Relaxed structures from a DFT study of Al at the coincidence interface of Ru(0001) with β-Si3N4(0001)

They can include metastable forms and reference structures, such as a clean host or a free molecule. Learned potentials proposed many of the starting structures, and made any amorphous part.

A slab (N96Ru150Si72), relaxed in r2SCAN with the first 67 atoms held:
318
Lattice="13.5215 0 0 -6.7608 11.71 0 0 0 35.77" pbc="T T F"
N 11.282 1.07 15.294
N 2.063 1.39 15.295
N 6.953 1.432 15.294
N 4.525 4.998 15.295
N 0.169 5.326 15.295
N 8.827 5.316 15.28
N -2.257 8.893 15.28
N 2.044 9.211 15.294
N 6.948 9.215 15.28
Si 5.221 1.648 15.429
Si -1.186 2.462 15.429
Si 9.543 3.704 15.356
Si -1.563 5.524 15.421
Si 5.563 6.399 15.421
Si 2.723 7.604 15.429
Si 5.194 9.401 15.356
Si -1.219 10.318 15.356
Si -4.003 11.5 15.421
N 4.496 0.027 15.486
N -2.228 3.9 15.486
N 4.488 7.787 15.486
N 9.013 0.001 16.692
Si 10.805 0.17 16.692
Si 7.971 1.469 16.692
N 8.974 2.833 16.679
N 2.252 3.904 16.69
Si 8.375 6.158 16.708
N -4.508 7.808 16.66
Si -2.761 8.08 16.708
Si 7.904 9.185 16.708
Si 1.502 10.075 16.692
N -0.181 10.261 16.679
N 4.724 10.329 16.679
Si 1.597 2.174 16.758
N -0.166 2.264 16.848
N 4.882 2.631 16.848
Si 4.079 4.202 16.758
Si 1.082 5.337 16.758
N 2.041 6.818 16.848
N -2.109 6.414 16.856
N 6.606 6.427 16.856
N -4.501 10.583 16.856
Ru -3.128 5.488 18.645
Ru 6.313 7.772 18.645
Ru -3.189 10.163 18.645
Ru 2.24 0.791 18.666
Ru -0.457 0.888 18.69
Ru 6.22 3.066 18.69
Ru 9.002 3.11 18.708
Ru 4.955 5.45 18.666
Ru 7.588 5.405 18.734
Ru -0.438 5.472 18.666
Ru -1.716 7.775 18.734
Ru 0.995 7.76 18.69
Ru -0.434 10.147 18.708
Ru -5.877 10.243 18.734
Ru 4.95 10.166 18.708
Ru 4.944 0.763 18.763
Ru 3.578 3.05 18.85
Ru -1.814 3.144 18.763
Ru 0.849 3.183 18.85
Ru 2.329 5.48 18.85
Ru -4.508 7.808 18.815
Ru 3.627 7.806 18.763
Ru 7.614 0.785 18.866
Ru 10.392 0.82 18.866
Ru 2.272 10.108 18.866
N 4.504 0.003 6.498
N -2.253 3.906 6.498
N 4.506 7.806 6.498
N 11.256 1.064 6.697
N 2.05 1.437 6.704
N 6.972 1.413 6.697
N 4.491 4.964 6.704
N 0.216 5.315 6.704
N 8.81 5.339 6.692
N -2.268 8.868 6.692
N 2.052 9.239 6.697
N 6.976 9.219 6.691
Si 2.809 0.047 6.943
Si 5.39 1.45 6.943
Si 12.079 2.416 6.943
Si 9.57 3.95 6.931
Si -1.367 5.353 6.943
Si 5.316 6.316 6.943
Si 2.81 7.85 6.943
Si 5.393 9.256 6.931
Si -1.444 10.22 6.931
Si 10.763 0.188 8.047
Si 7.978 1.424 8.047
Si 8.298 6.202 8.043
Si -2.76 7.992 8.043
Si 7.98 9.231 8.043
Si 1.539 10.104 8.047
N 9.013 0.002 8.073
Si 1.538 2.299 8.056
N 9.06 2.852 8.138
N 2.253 3.905 8.082
Si 4.001 4.089 8.055
Si 1.219 5.327 8.056
N -2.063 6.343 8.149
N 6.522 6.424 8.149
N -4.508 7.809 8.067
N 4.697 10.247 8.138
N -0.239 10.327 8.138
N -4.462 10.658 8.149
N 4.696 2.44 8.152
N -0.238 2.522 8.152
N 2.3 6.754 8.152
N 4.506 0.002 9.55
N 11.294 1.004 9.567
N 1.979 1.43 9.574
N 7.005 1.476 9.567
Si 5.248 1.624 9.621
Si -1.221 2.452 9.621
Si 9.491 3.738 9.604
N -2.254 3.906 9.55
N 4.533 4.906 9.574
N 8.739 5.333 9.561
N 0.246 5.38 9.574
Si -1.512 5.527 9.619
Si 5.539 6.354 9.619
Si 2.731 7.64 9.621
N 4.507 7.808 9.55
N -2.228 8.809 9.561
N 1.98 9.236 9.567
N 7.007 9.283 9.561
Si 5.249 9.43 9.604
Si -1.222 10.258 9.604
Si -4.03 11.544 9.619
N 9.013 0.002 11.017
Si 10.769 0.186 11.004
Si 7.976 1.43 11.004
Si 1.534 2.293 11.012
N -0.229 2.47 11.048
N 4.736 2.473 11.048
N 9.012 2.868 11.025
N 2.252 3.905 11.023
Si 4.008 4.088 11.012
Si 1.216 5.333 11.012
Si 8.294 6.198 10.997
N -2.024 6.377 11.045
N 6.531 6.372 11.045
N 2.251 6.771 11.048
N -4.508 7.808 11.003
Si -2.754 7.99 10.997
Si 7.979 9.236 10.997
Si 1.534 10.099 11.004
N -0.229 10.277 11.025
N 4.736 10.28 11.025
N -4.51 10.676 11.045
N 11.289 1.031 12.449
N 6.984 1.457 12.449
N 8.771 5.327 12.439
N -2.238 8.839 12.439
N 2.007 9.226 12.449
N 6.986 9.259 12.439
N 4.503 0.003 12.496
N 2.009 1.422 12.457
Si 5.223 1.619 12.5
Si -1.212 2.475 12.5
Si 9.512 3.72 12.466
N -2.251 3.907 12.496
N 4.525 4.935 12.457
N 0.224 5.357 12.457
Si -1.535 5.521 12.496
Si 5.546 6.377 12.496
Si 2.747 7.62 12.5
N 4.506 7.804 12.496
Si 5.224 9.42 12.466
Si -1.218 10.284 12.466
Si -4.014 11.527 12.496
N 9.013 0.001 13.915
Si 10.776 0.182 13.882
Si 7.975 1.438 13.882
Si 1.538 2.287 13.895
N -0.219 2.464 13.943
N 4.736 2.485 13.943
N 9.019 2.868 13.893
N 2.252 3.905 13.922
Si 4.011 4.094 13.894
Si 1.209 5.333 13.895
Si 8.296 6.196 13.872
N -2.031 6.381 13.939
N 6.539 6.376 13.939
N 2.241 6.765 13.943
N -4.508 7.808 13.894
Si -2.753 7.993 13.872
Si 7.975 9.235 13.872
Si 1.528 10.094 13.882
N -0.233 10.283 13.894
N 4.732 10.273 13.893
N -4.511 10.667 13.939
Ru 0.915 1.542 20.808
Ru 3.592 1.506 20.829
Ru 6.287 1.569 20.815
Ru 11.735 1.579 20.816
Ru -0.494 3.946 20.829
Ru 4.969 3.929 20.807
Ru 7.65 3.89 20.795
Ru 10.341 3.923 20.768
Ru 0.874 6.245 20.806
Ru 9.009 6.206 20.791
Ru 3.662 6.264 20.828
Ru -3.117 8.607 20.79
Ru -0.433 8.587 20.795
Ru 2.26 8.566 20.817
Ru 4.986 8.603 20.769
Ru 7.628 8.614 20.79
Ru -1.806 10.899 20.767
Ru 6.305 10.949 20.793
Ru 8.992 1.584 20.888
Ru 2.253 3.905 20.854
Ru -1.827 6.239 20.871
Ru 6.313 6.275 20.871
Ru -4.488 10.916 20.87
Ru 0.895 10.901 20.888
Ru 3.635 10.94 20.889
Ru 2.25 0.781 22.945
Ru 0.885 3.126 22.949
Ru 3.62 3.119 22.948
Ru -0.454 5.479 22.944
Ru 2.258 5.49 22.947
Ru 4.966 5.473 22.944
Ru 7.666 5.469 22.939
Ru 10.35 5.467 22.947
Ru -1.8 7.819 22.94
Ru 6.314 7.832 22.947
Ru -3.142 10.148 22.946
Ru -5.864 10.157 22.94
Ru -0.454 0.792 22.954
Ru 4.964 0.772 22.965
Ru 7.647 0.784 22.958
Ru 10.371 0.804 22.958
Ru 6.308 3.126 22.953
Ru 11.703 3.136 22.964
Ru 9.014 3.152 22.953
Ru -4.507 7.815 22.959
Ru 0.908 7.816 22.953
Ru 3.618 7.827 22.965
Ru -0.469 10.146 22.954
Ru 2.267 10.148 22.958
Ru 4.978 10.148 22.955
Ru 0.906 1.573 25.111
Ru 3.604 1.571 25.109
Ru 6.309 1.574 25.114
Ru 9.015 1.572 25.113
Ru 11.724 1.571 25.115
Ru -0.448 3.915 25.109
Ru 2.255 3.913 25.087
Ru 4.957 3.915 25.11
Ru 7.662 3.915 25.107
Ru 10.365 3.917 25.111
Ru -1.804 6.255 25.115
Ru 0.902 6.251 25.111
Ru 3.609 6.252 25.109
Ru 6.313 6.258 25.114
Ru 9.013 6.254 25.103
Ru -3.152 8.595 25.102
Ru -0.45 8.594 25.107
Ru 2.254 8.591 25.114
Ru 4.964 8.599 25.113
Ru 7.664 8.599 25.102
Ru -4.504 10.935 25.116
Ru -1.803 10.934 25.113
Ru 0.904 10.936 25.115
Ru 3.608 10.939 25.115
Ru 6.314 10.939 25.109
Ru -0.446 0.791 27.247
Ru 2.256 0.792 27.236
Ru 4.959 0.79 27.25
Ru 7.665 0.791 27.24
Ru 10.368 0.791 27.24
Ru 0.903 3.134 27.241
Ru 3.608 3.132 27.24
Ru 6.311 3.135 27.247
Ru 9.015 3.135 27.24
Ru -3.155 5.477 27.241
Ru -0.449 5.474 27.236
Ru 2.256 5.475 27.24
Ru 4.96 5.475 27.236
Ru 7.666 5.477 27.239
Ru -1.803 7.818 27.24
Ru 0.902 7.815 27.248
Ru 6.315 7.818 27.242
Ru -5.857 10.156 27.24
Ru -3.154 10.156 27.242
Ru -0.448 10.156 27.241
Ru 2.256 10.158 27.241
Ru 4.962 10.16 27.241
Ru -1.801 3.135 27.25
Ru -4.505 7.817 27.252
Ru 3.61 7.816 27.25
Ru 0.903 1.576 29.288
Ru 3.609 1.571 29.287
Ru 6.313 1.574 29.287
Ru 9.016 1.572 29.288
Ru 11.723 1.571 29.287
Ru -0.449 3.914 29.287
Ru 2.257 3.914 29.28
Ru 4.957 3.912 29.287
Ru 7.666 3.915 29.286
Ru 10.367 3.917 29.287
Ru -1.8 6.256 29.293
Ru 0.907 6.255 29.288
Ru 3.608 6.257 29.288
Ru 6.311 6.256 29.292
Ru 9.016 6.256 29.289
Ru -3.152 8.598 29.29
Ru -0.45 8.599 29.287
Ru 2.254 8.595 29.287
Ru 4.963 8.599 29.288
Ru 7.665 8.598 29.289
Ru -4.505 10.942 29.293
Ru -1.802 10.938 29.287
Ru 0.905 10.941 29.288
Ru 3.607 10.941 29.288
Ru 6.314 10.938 29.287
